Relaxed structures: LaRh6Sn4

In LaRh6Sn4, one Sn atom in 12 (9-fold site) was replaced by In, Sb or Pb. All runs used one cell of 33 atoms, in which the atoms and the lattice relaxed.

LaRh6Sn4 (P-6m2), relaxed in HSE06:
{"group": "P-6m2", "cell": {"a": 7.57, "c": 4.036}, "sites": [["La", "1a", 0, 0, 0], ["Rh", "3j", 0.5327, 0.0654, 0], ["Rh", "3k", 0.2016, 0.4032, 0.5], ["Sn", "1c", "1/3", "2/3", 0], ["Sn", "3k", 0.3961, 0.1981, 0.5]]}

LaRh6Sn4 (P-6m2), relaxed in HSE12s:
{"group": "P-6m2", "cell": {"a": 7.557, "c": 4.02}, "sites": [["La", "1a", 0, 0, 0], ["Rh", "3j", 0.5324, 0.0648, 0], ["Rh", "3k", 0.2013, 0.4026, 0.5], ["Sn", "1c", "1/3", "2/3", 0], ["Sn", "3k", 0.3967, 0.1983, 0.5]]}

In substituting for Sn (9-fold site) in LaRh6Sn4 (P-6m2), 1 in 12, relaxed in r2SCAN:
{"group": "R32", "cell": {"a": 13.129, "c": 12.245}, "sites": [["In", "3b", 0, 0, 0.5], ["La", "9e", 0, 0.6673, 0.5], ["Rh", "9d", 0, 0.8692, 0], ["Rh", "9e", 0, 0.2022, 0.5], ["Rh", "18f", 0.0002, 0.8686, 0.332], ["Rh", "18f", 0.0002, 0.2001, 0.8336], ["Sn", "6c", 0, 0, 0.1666], ["Sn", "9d", 0, 0.4688, 0], ["Sn", "18f", 0.0001, 0.4692, 0.3335]]}

In substituting for Sn (9-fold site) in LaRh6Sn4 (P-6m2), 1 in 12, relaxed in PBEsol:
{"group": "R32", "cell": {"a": 13.043, "c": 12.176}, "sites": [["In", "3b", 0, 0, 0.5], ["La", "9e", 0, 0.6672, 0.5], ["Rh", "9d", 0, 0.8695, 0], ["Rh", "9e", 0, 0.2023, 0.5], ["Rh", "18f", 0.0002, 0.869, 0.3321], ["Rh", "18f", 0.0002, 0.2004, 0.8336], ["Sn", "6c", 0, 0, 0.1665], ["Sn", "9d", 0, 0.4694, 0], ["Sn", "18f", 0.0001, 0.4698, 0.3334]]}

In substituting for Sn (9-fold site) in LaRh6Sn4 (P-6m2), 1 in 12, relaxed in HSE06:
{"group": "R32", "cell": {"a": 13.116, "c": 12.114}, "sites": [["In", "3a", 0, 0, 0], ["La", "9d", 0, 0.6677, 0], ["Rh", "9d", 0, 0.2017, 0], ["Rh", "9e", 0, 0.8682, 0.5], ["Rh", "18f", 0.0001, 0.1994, 0.3336], ["Rh", "18f", 0.0002, 0.8673, 0.8316], ["Sn", "6c", 0, 0, 0.3335], ["Sn", "9e", 0, 0.468, 0.5], ["Sn", "18f", 0.0001, 0.4686, 0.8336]]}

Sb substituting for Sn (9-fold site) in LaRh6Sn4 (P-6m2), 1 in 12, relaxed in r2SCAN:
{"group": "R32", "cell": {"a": 13.117, "c": 12.254}, "sites": [["La", "9e", 0, 0.6659, 0.5], ["Rh", "9d", 0, 0.8695, 0], ["Rh", "9e", 0, 0.198, 0.5], ["Rh", "18f", 0.0002, 0.87, 0.6656], ["Rh", "18f", 0.0002, 0.2003, 0.1668], ["Sb", "3b", 0, 0, 0.5], ["Sn", "6c", 0, 0, 0.1668], ["Sn", "9d", 0, 0.4696, 0], ["Sn", "18f", 0.0001, 0.4693, 0.6668]]}

Sb substituting for Sn (9-fold site) in LaRh6Sn4 (P-6m2), 1 in 12, relaxed in PBEsol:
{"group": "R32", "cell": {"a": 13.035, "c": 12.179}, "sites": [["La", "9e", 0, 0.666, 0.5], ["Rh", "9d", 0, 0.8698, 0], ["Rh", "9e", 0, 0.1983, 0.5], ["Rh", "18f", 0.0001, 0.8703, 0.6655], ["Rh", "18f", 0.0002, 0.2006, 0.1668], ["Sb", "3b", 0, 0, 0.5], ["Sn", "6c", 0, 0, 0.1668], ["Sn", "9d", 0, 0.4702, 0], ["Sn", "18f", 0.0001, 0.4699, 0.6667]]}

Sb substituting for Sn (9-fold site) in LaRh6Sn4 (P-6m2), 1 in 12, relaxed in HSE06:
{"group": "R32", "cell": {"a": 13.094, "c": 12.131}, "sites": [["La", "9e", 0, 0.6656, 0.5], ["Rh", "9d", 0, 0.8686, 0], ["Rh", "9e", 0, 0.1972, 0.5], ["Rh", "18f", 0.0002, 0.1997, 0.1669], ["Rh", "18f", 0.0002, 0.8693, 0.6653], ["Sb", "3b", 0, 0, 0.5], ["Sn", "6c", 0, 0, 0.1668], ["Sn", "9d", 0, 0.4691, 0], ["Sn", "18f", 0.0001, 0.4687, 0.6669]]}

Pb substituting for Sn (9-fold site) in LaRh6Sn4 (P-6m2), 1 in 12, relaxed in r2SCAN:
{"group": "R32", "cell": {"a": 13.162, "c": 12.254}, "sites": [["La", "9e", 0, 0.666, 0.5], ["Pb", "3b", 0, 0, 0.5], ["Rh", "9d", 0, 0.8691, 0], ["Rh", "9e", 0, 0.2033, 0.5], ["Rh", "18f", 0.0002, 0.8672, 0.6707], ["Rh", "18f", 0.0007, 0.2004, 0.8334], ["Sn", "6c", 0, 0, 0.1656], ["Sn", "9d", 0, 0.4691, 0], ["Sn", "18f", 0.0005, 0.4694, 0.6667]]}

Pb substituting for Sn (9-fold site) in LaRh6Sn4 (P-6m2), 1 in 12, relaxed in PBEsol:
{"group": "R32", "cell": {"a": 13.075, "c": 12.186}, "sites": [["La", "9d", 0, 0.6662, 0], ["Pb", "3a", 0, 0, 0], ["Rh", "9d", 0, 0.2034, 0], ["Rh", "9e", 0, 0.8694, 0.5], ["Rh", "18f", 0.0002, 0.8678, 0.1706], ["Rh", "18f", 0.0006, 0.2006, 0.3334], ["Sn", "6c", 0, 0, 0.3345], ["Sn", "9e", 0, 0.4697, 0.5], ["Sn", "18f", 0.0005, 0.4699, 0.1667]]}

Pb substituting for Sn (9-fold site) in LaRh6Sn4 (P-6m2), 1 in 12, relaxed in HSE06:
{"group": "R32", "cell": {"a": 13.153, "c": 12.108}, "sites": [["La", "9d", 0, 0.6661, 0], ["Pb", "3a", 0, 0, 0], ["Rh", "9d", 0, 0.2024, 0], ["Rh", "9e", 0, 0.8681, 0.5], ["Rh", "18f", 0.0002, 0.8661, 0.1704], ["Rh", "18f", 0.0005, 0.1996, 0.3333], ["Sn", "6c", 0, 0, 0.3342], ["Sn", "9e", 0, 0.4684, 0.5], ["Sn", "18f", 0.0006, 0.4688, 0.1666]]}

Pb substituting for Sn (9-fold site) in LaRh6Sn4 (P-6m2), 1 in 12, relaxed in HSE12s:
{"group": "R32", "cell": {"a": 13.13, "c": 12.061}, "sites": [["La", "9d", 0, 0.6661, 0], ["Pb", "3a", 0, 0, 0], ["Rh", "9d", 0, 0.2021, 0], ["Rh", "9e", 0, 0.8679, 0.5], ["Rh", "18f", 0.0002, 0.8658, 0.1703], ["Rh", "18f", 0.0005, 0.1993, 0.3334], ["Sn", "6c", 0, 0, 0.3342], ["Sn", "9e", 0, 0.4681, 0.5], ["Sn", "18f", 0.0006, 0.4686, 0.1666]]}
